Relaxed surfaces of SbRb3Te3 (P213)

Miller indices refer to the conventional cell with roughly a = 10.4 Å. A slab's termination, or an adsorbate's site, needn't be the most stable one. Unless it was free, the lattice is the bulk crystal's, which may come from another functional.

A (221) slab (60 Rb, 20 Sb and 60 Te atoms), relaxed in r2SCAN+rVV10 with the first 37 atoms held:
140
Lattice="15.1124 0 0 7.5562 22.6687 0 0 0 35.4413" pbc="T T F"
Rb 18.891 12.342 15.429
Te 10.51 0.604 15.457
Rb 7.556 17.967 15.549
Sb 7.556 8.967 15.786
Te 12.146 14.269 15.806
Rb 12.342 10.662 15.905
Rb 21.535 21.913 15.875
Te 13.477 7.148 16.422
Te 14.301 19.703 16.467
Sb 11.334 2.973 16.712
Te 15.96 10.738 16.805
Rb 8.675 13.107 16.769
Sb 3.324 2.216 16.926
Te 2.93 4.99 17.032
Rb 11.334 17.505 17.122
Rb 7.556 0.378 17.478
Rb 6.548 4.366 17.686
Rb 20.024 15.616 17.656
Te 9.216 20.55 17.665
Te 13.818 2.264 17.804
Rb 3.778 8.675 18.023
Te 20.185 19.177 18.054
Rb 15.112 14.226 18.351
Rb 10.216 6.81 18.55
Te 5.414 12.032 18.636
Sb 15.566 18.588 18.707
Te 8.38 16.411 18.836
Te 9.675 3.088 18.969
Te 10.51 10.679 19.019
Rb 18.891 22.417 18.991
Rb 15.112 5.373 19.111
Sb 7.556 19.042 19.348
Te 4.59 1.675 19.368
Rb 13.979 9.319 19.437
Rb 12.342 20.737 19.467
Te 6.744 7.109 20.029
Te 13.477 17.223 19.984
Rb 8.661 3.495 7.995
Te 2.961 3.284 8.188
Te 12.142 4.192 8.205
Rb 5.694 1.044 8.72
Te 21.962 21.782 9.36
Sb 3.883 5.445 9.58
Rb 18.717 20.219 9.845
Rb 14.976 2.665 10.004
Rb 14.112 6.703 10.147
Te 10.685 7.784 10.088
Te 8.935 0.463 10.251
Sb 10.703 4.989 10.399
Rb 12.716 18.033 10.444
Te 6.276 4.419 10.673
Te 12.412 21.463 11.194
Rb 11.503 11.059 11.27
Te 12.622 14.487 11.447
Rb 7.48 17.077 11.546
Te 15.961 19.019 11.722
Rb 3.599 2.18 11.817
Te 2.078 5.591 11.757
Te 18.218 13.006 11.848
Sb 7.918 21.006 11.755
Rb 7.623 7.58 11.899
Rb 17.712 9.229 11.864
Rb 12.196 0.635 12.119
Sb 15.034 21.612 12.153
Rb 6.475 11.915 12.311
Te 12.375 4.26 12.496
Te 14.312 9.51 12.9
Te 20.753 19.781 12.941
Sb 18.895 15.424 13.063
Te 0.659 0.721 13.208
Rb 8.691 2.912 13.169
Te 10.529 17.636 13.414
Sb 10.73 14.836 13.451
Rb 11.367 7.427 13.642
Rb 15.097 13.006 13.73
Rb 4.868 5.466 14.039
Te 9.202 10.475 14.087
Rb 14.11 16.96 14.058
Te 6.302 14.836 14.221
Te 5.142 9.104 14.38
Rb 11.187 21.332 14.594
Rb 15.183 4.109 14.778
Rb 17.722 19.415 15.021
Te 5.383 1.963 15.058
Sb 15.583 8.482 15.189
Te 8.368 6.344 15.289
Te 17.245 15.611 15.318
Rb 1.17 0.451 20.34
Sb 11.287 13.064 20.28
Te 15.996 20.815 20.341
Sb 18.41 12.229 20.438
Te 18.011 14.964 20.655
Rb 3.847 4.844 20.815
Rb 7.563 10.457 20.999
Rb 12.469 2.916 21.283
Te 16.817 7.953 21.332
Te 13.778 12.373 21.291
Rb 6.541 14.403 21.257
Rb 18.957 18.698 21.652
Rb 7.557 1.566 21.82
Te 12.63 6.543 21.775
Te 20.805 22.036 22.101
Sb 8.227 6.222 22.168
Rb 10.071 16.839 22.229
Te 10.426 20.433 22.532
Rb 11.414 9.868 22.566
Te 9.74 13.113 22.625
Te 15.98 3.834 22.66
Rb 15.005 15.498 22.691
Te 4.578 11.609 22.872
Sb 15.143 6.46 23.02
Rb 14.042 19.555 23.01
Rb 4.881 7.972 23.214
Rb 16.196 11.004 23.512
Sb 3.349 0.247 23.647
Te 6.461 4.638 23.557
Te 6.544 16.985 23.63
Sb 18.631 21.994 23.847
Te 8.429 8.4 23.967
Te 10.323 1.991 24.122
Rb 18.776 14.793 24.528
Te 5.908 0.109 24.743
Rb 7.536 20.234 24.678
Rb 10.401 5.407 24.813
Te 16.853 17.93 24.916
Rb 13.906 1.727 25.003
Rb 7.385 11.774 25.116
Te 12.641 17.033 25.062
Rb 3.829 3.28 25.441
Rb 11.743 13.793 25.68
Sb 8.08 15.855 25.741
Te 15.422 13.743 25.835
Te 1.897 0.368 26.024
Sb 15.001 16.445 26.426
Rb 11.295 20.027 26.445
Te 19.73 21.541 26.359
Rb 16.198 21.274 26.48
Rb 20.029 17.866 27.008
Te 6.178 14.379 27.122
Te 8.487 17.982 27.42

A (210) slab (36 Rb, 12 Sb and 36 Te atoms), relaxed in r2SCAN+rVV10 with the first 44 atoms held:
84
Lattice="10.6861 0 0 0 23.8949 0 0 0 32.0461" pbc="T T F"
Rb 6.144 11.589 12.319
Te 2.688 6.197 12.454
Sb 7.694 15.962 12.582
Rb 6.056 7.487 12.677
Te 2.655 12.308 12.729
Sb 2.992 3.441 12.869
Te 0.341 2.534 12.982
Rb 9.885 6.093 13.275
Rb 4.542 20.191 13.992
Te 5.685 23.75 14.285
Sb 8.335 22.844 14.398
Te 7.998 13.976 14.538
Rb 0.713 18.797 14.59
Sb 2.351 10.322 14.685
Te 8.031 20.087 14.813
Rb 0.801 14.695 14.948
Te 6.832 4.947 15.126
Te 3.854 16.864 15.141
Rb 1.881 23.761 15.182
Te 5.002 9.688 15.342
Rb 4.63 13.381 15.704
Rb 8.806 10.399 15.89
Rb 3.463 6.327 16.157
Rb 9.973 3.346 16.342
Te 10.345 7.038 16.704
Te 1.489 11.78 16.92
Rb 7.224 16.86 16.864
Te 9.197 23.757 16.905
Rb 6.144 2.031 17.098
Te 2.688 20.534 17.233
Sb 7.694 6.404 17.361
Te 2.655 2.75 17.508
Rb 6.056 21.824 17.456
Sb 2.992 17.778 17.648
Te 0.341 16.871 17.761
Rb 9.885 20.43 18.054
Rb 4.542 10.633 18.771
Te 5.685 14.192 19.064
Sb 8.335 13.286 19.177
Te 7.998 4.418 19.317
Rb 0.713 9.239 19.369
Sb 2.351 0.764 19.464
Te 8.031 10.529 19.592
Rb 0.801 5.137 19.727
Te 2.534 21.863 8.064
Rb 4.784 5.732 9.042
Te 5.559 9.187 9.51
Sb 8.203 8.378 9.58
Rb 0.711 4.446 9.866
Sb 2.422 19.923 9.981
Rb 0.807 0.154 10.17
Te 8.071 5.606 10.156
Te 3.76 2.535 10.339
Te 6.73 14.58 10.424
Te 5.098 19.342 10.584
Rb 4.714 22.866 10.748
Rb 2.06 9.359 10.826
Rb 9.882 13.041 11.232
Rb 8.818 19.593 11.162
Rb 3.552 16.177 11.365
Te 10.401 16.479 11.918
Te 9.211 9.434 11.983
Te 1.47 21.386 12.265
Rb 7.047 2.672 12.362
Rb 1.704 14.055 19.684
Te 6.813 19.235 19.781
Te 5.058 0.248 20.128
Te 3.868 7.292 20.063
Rb 8.895 0.549 20.681
Rb 4.539 3.685 20.814
Rb 3.475 21.028 20.884
Rb 7.403 7.367 21.22
Rb 10.057 17.755 21.298
Te 10.441 21.28 21.462
Te 1.386 2.147 21.622
Te 9.103 14.191 21.707
Te 2.728 11.121 21.891
Rb 6.15 16.572 21.876
Sb 7.765 20.698 22.065
Rb 6.054 12.28 22.18
Te 0.216 7.539 22.536
Sb 2.86 8.349 22.466
Rb 10.127 10.994 23.004
Te 7.877 18.758 23.983

A (311) slab (48 Rb, 16 Sb and 48 Te atoms), relaxed in r2SCAN+rVV10 with the first 64 atoms held:
112
Lattice="15.1124 0 0 7.5562 25.0611 0 0 0 31.6338" pbc="T T F"
Rb 12.468 0.797 12.327
Rb 6.423 13.328 12.327
Sb 11.334 22.191 12.343
Rb 15.112 3.949 12.515
Te 9.216 11.097 12.618
Te 13.818 20.917 12.607
Sb 7.556 8.839 12.73
Te 18.067 14.582 12.999
Rb 10.216 5.358 13.142
Rb 16.231 17.889 13.142
Rb 3.778 2.506 13.293
Te 19.702 19.39 13.29
Te 0.824 0.518 13.722
Te 12.97 15.806 13.691
Rb 12.342 9.948 14.018
Te 9.675 20.668 14.013
Rb 21.661 22.479 14.018
Te 18.043 23.383 14.002
Rb 3.778 7.045 14.096
Rb 15.112 12.986 14.26
Te 6.744 4.518 14.394
Te 15.96 9.361 14.705
Rb 3.778 11.468 14.877
Rb 7.556 17.552 15.05
Te 5.92 0.273 15.106
Te 12.629 3.02 15.137
Sb 8.01 2.141 15.178
Sb 10.881 14.672 15.178
Rb 13.979 6.493 15.549
Rb 12.468 19.024 15.549
Sb 18.891 15.356 15.565
Rb 15.112 22.175 15.737
Te 1.659 4.262 15.84
Te 6.262 14.082 15.829
Sb 15.112 2.005 15.952
Te 10.51 7.747 16.221
Rb 8.675 11.054 16.364
Rb 10.216 23.585 16.364
Te 12.146 12.555 16.512
Rb 18.891 20.732 16.515
Te 5.414 8.971 16.913
Te 15.936 18.744 16.944
Rb 4.786 3.114 17.24
Te 17.231 13.833 17.235
Rb 14.104 15.644 17.24
Te 10.487 16.548 17.224
Rb 11.334 0.21 17.318
Rb 7.556 6.151 17.482
Te 21.857 22.744 17.616
Te 8.404 2.526 17.927
Rb 11.334 4.633 18.099
Rb 15.112 10.717 18.272
Te 5.92 18.499 18.328
Sb 3.324 7.837 18.4
Sb 8.01 20.368 18.4
Te 12.629 21.246 18.359
Sb 11.334 8.521 18.787
Rb 4.911 12.189 18.771
Rb 13.979 24.719 18.771
Rb 7.556 15.34 18.959
Te 13.818 7.247 19.051
Te 16.772 22.488 19.062
Sb 15.112 20.231 19.174
Te 2.954 0.912 19.443
Te 7.202 17.724 7.873
Te 5.771 13.755 8.874
Sb 8.074 15.424 8.956
Rb 7.182 10.477 9.167
Te 10.652 21.641 9.79
Rb 11.422 9.242 10.103
Rb 17.903 12.144 10.245
Rb 19.982 16.888 10.508
Te 20.396 22.777 10.511
Te 8.428 7.354 10.563
Rb 7.607 19.978 10.746
Te 14.287 11.312 11.093
Rb 11.063 13.858 11.248
Rb 11.339 18.476 11.349
Te 8.408 16.221 11.699
Te 13.496 7.05 11.93
Te 5.02 9.738 11.897
Sb 18.435 21.513 11.926
Sb 15.552 8.973 11.971
Rb 15.075 24.069 11.953
Rb 18.147 16.681 19.23
Rb 16.405 4.326 19.535
Te 4.639 5.76 19.794
Rb 11.21 13.548 19.856
Te 8.215 11.892 20.144
Rb 10.92 18.498 20.203
Te 13.263 2.503 20.316
Te 9.61 7.025 20.392
Te 17.926 9.702 20.352
Rb 19.881 21.485 20.505
Rb 6.355 8.818 20.793
Rb 7.545 24.487 20.782
Te 8.34 20.839 21.141
Rb 7.564 3.917 21.349
Sb 10.941 1.426 21.448
Te 5.113 14.704 21.536
Rb 11.395 23.007 21.559
Sb 3.697 1.842 22.003
Rb 12.448 5.769 22.043
Te 9.459 15.649 22.097
Te 6.208 0.632 22.222
Rb 6.701 17.813 22.229
Sb 7.555 13.568 22.298
Te 19.451 24.237 22.805
Te 10.502 3.159 23.6
Te 2.113 0.317 23.664
Rb 13.955 1.829 23.998
Rb 8.823 0.12 24.492
